Relaxed structures from a DFT study of the aqueous equilibrium [Co(H2O)6]²⁺ + NO2⁻ ⇌ [Co(NO2)(H2O)4]⁺ + 2 H2O; ligand, in any protonation state: nitrite

They can include metastable forms and fragments. Learned potentials proposed many of the starting structures.

A dissolved species (1 Co, 10 H, 1 N and 7 O atoms, charge +1, quartet), relaxed in B3LYP-D4 in a continuum of water:
19
pbc="F F F"
Co -0.085 0.092 -0.122
O 0.199 -0.25 2.834
N 0.127 -0.902 1.778
O 0.173 -2.141 1.834
O -0.347 1.019 -2.011
O -0.114 -1.838 -0.998
O 2.005 0.31 -0.5
O 0.013 1.863 1.032
O -2.202 0.046 0.09
H 2.364 -0.264 -1.196
H -2.564 -0.118 0.975
H 0.01 -2.46 -0.255
H 0.245 1.767 -2.195
H 0.777 2.435 0.853
H -1.242 1.346 -2.198
H 2.585 0.177 0.268
H 0.128 1.537 1.949
H 0.587 -2.042 -1.639
H -2.66 -0.577 -0.497

A dissolved species (1 Co, 8 H, 1 N and 6 O atoms, charge +1, quartet), relaxed in B3LYP-D4 in a continuum of water:
16
pbc="F F F"
Co 0.09 0.052 -0.187
O 0.785 0.753 -2.124
N 1.997 0.515 -1.9
O 2.187 0.031 -0.757
O -0.027 -1.938 -0.854
O 0.029 -0.61 1.813
O 0.12 2.072 0.413
O -2.01 0.18 -0.191
H 0.812 -2.361 -1.099
H -0.481 -2.567 -0.27
H 0.84 -1.025 2.149
H -0.222 0.052 2.478
H -0.189 2.262 1.314
H 0.964 2.543 0.317
H -2.403 0.707 -0.906
H -2.49 -0.665 -0.195

A dissolved species (1 Co, 10 H, 1 N and 7 O atoms, charge +1, quartet), relaxed in B3LYP-D4 in a continuum of water:
19
pbc="F F F"
Co 0.044 -0.006 0.096
O -0.825 -0.504 -2.716
N -0.025 0.173 -2.044
O 0.731 0.961 -2.629
O -1.5 1.435 0.292
O -1.387 -1.569 -0.217
O 1.499 1.535 0.149
O 0.128 -0.144 2.216
O 1.564 -1.48 0.02
H -1.224 2.309 0.615
H -2.057 1.606 -0.484
H -2.239 -1.435 0.229
H -1.572 -1.489 -1.177
H 2.351 1.315 0.56
H 1.702 1.76 -0.779
H -0.391 0.518 2.701
H -0.129 -1.001 2.594
H 1.278 -2.362 -0.272
H 2.052 -1.623 0.847

A dissolved species (1 Co, 10 H, 1 N and 7 O atoms, charge +1, quartet), relaxed in B3LYP-D4 in a continuum of water:
19
pbc="F F F"
Co -0.026 0.102 -0.12
O 1.794 -1.594 1.543
N 0.624 -1.18 1.482
O -0.18 -1.523 2.364
O -1.966 0.016 0.74
O 2.034 0.07 -0.685
O 0.418 1.916 0.903
O -0.737 1.346 -1.684
O -0.464 -1.582 -1.329
H -2.361 0.861 1.009
H -1.846 -0.5 1.562
H 2.205 -0.252 -1.585
H 2.416 -0.603 -0.083
H -0.35 2.372 1.284
H 1.066 1.852 1.623
H -1.059 0.886 -2.476
H -0.114 2.016 -2.007
H -0.046 -2.426 -1.093
H -1.407 -1.78 -1.449

A dissolved species with 12 outer waters (1 Co, 32 H, 1 N and 18 O atoms, charge +1, quartet), relaxed in B3LYP-D4 in a continuum of water:
52
pbc="F F F"
Co -0.125 0.235 -0.937
O 0.291 1.213 -2.906
N 1.509 1.376 -2.68
O 1.851 0.931 -1.551
O 0.534 -1.674 -1.626
O 0.09 -0.58 0.989
O -0.658 2.137 -0.238
O -2.063 -0.451 -1.223
H 0.594 -1.842 -2.609
H -0.034 -2.37 -1.231
H 1.029 -0.734 1.266
H -0.362 -0.133 1.751
H -1.433 2.173 0.374
H 0.084 2.562 0.264
H -2.86 0.108 -0.979
H -2.186 -1.327 -0.813
O 2.722 -0.938 1.55
H 3.033 -1.48 2.291
H 3.015 -1.396 0.726
O -2.745 2.158 1.541
H -2.278 1.596 2.21
H -2.944 2.998 1.981
O 1.015 -2.112 -4.209
H 0.501 -2.818 -4.629
H 1.921 -2.489 -4.08
O 3.456 1.611 0.646
H 3.146 1.433 -0.264
H 3.286 0.762 1.11
O -4.12 1.063 -0.565
H -4.897 0.526 -0.287
H -3.765 1.474 0.255
O 3.208 -1.78 -1.035
H 3.483 -0.887 -1.3
H 2.232 -1.776 -1.201
O 1.355 3.179 1.279
H 2.175 2.651 1.072
H 1.592 4.106 1.124
O -1.137 0.627 3.075
H -1.423 0.062 3.809
H -0.488 1.281 3.456
O 3.505 -3.062 -3.533
H 3.539 -2.651 -2.639
H 4.246 -2.669 -4.02
O 0.594 2.53 3.828
H 1.38 2.233 4.311
H 0.925 2.807 2.937
O -1.258 -2.875 0.101
H -0.801 -2.25 0.704
H -1.325 -3.716 0.577
O -6.328 -0.494 0.091
H -6.981 -0.037 0.645
H -6.097 -1.289 0.596

A dissolved species with 12 outer waters (1 Co, 34 H, 1 N and 19 O atoms, charge +1, quartet), relaxed in B3LYP-D4 in a continuum of water:
55
pbc="F F F"
Co -0.351 -0.52 -0.568
O -1.625 -1.549 -3.087
N -0.75 -0.722 -2.75
O -0.217 -0.067 -3.653
O -1.853 0.976 -0.494
O -1.838 -2.113 -0.482
O 1.221 0.903 -0.575
O -0.292 -0.377 1.588
O 1.105 -2.053 -0.645
H -1.665 1.64 0.209
H -2.121 1.458 -1.327
H -2.665 -1.756 -0.077
H -2.028 -2.205 -1.443
H 2.072 0.452 -0.346
H 1.358 1.372 -1.441
H -0.567 0.544 1.822
H -0.965 -0.958 2.034
H 0.819 -2.843 -0.127
H 1.969 -1.746 -0.278
O 1.392 2.055 -2.984
H 0.869 2.87 -3.017
H 0.791 1.348 -3.314
O -3.784 -0.625 0.714
H -3.285 0.104 0.279
H -4.705 -0.547 0.425
O 1.391 3.09 1.216
H 1.401 2.353 0.567
H 1.959 2.775 1.961
O -2.277 -1.813 2.721
H -2.977 -1.406 2.165
H -2.469 -1.527 3.627
O -3.514 0.16 -4.419
H -2.95 -0.582 -4.121
H -4.419 -0.118 -4.21
O -1.082 2.244 1.776
H -1.576 2.705 2.47
H -0.206 2.706 1.678
O -0.239 -4.071 0.633
H -0.241 -4.016 1.601
H -0.983 -3.495 0.345
O 2.159 -0.521 2.822
H 2.176 -1.219 3.493
H 1.248 -0.533 2.434
O 5.928 -0.766 -0.233
H 6.401 0.049 -0.001
H 6.403 -1.466 0.243
O -2.578 2.169 -2.768
H -3.28 2.827 -2.648
H -2.965 1.484 -3.368
O 3.232 -0.68 0.306
H 4.206 -0.708 0.159
H 3.07 -0.663 1.277
O 2.845 2.089 3.345
H 2.647 1.128 3.228
H 3.805 2.163 3.237
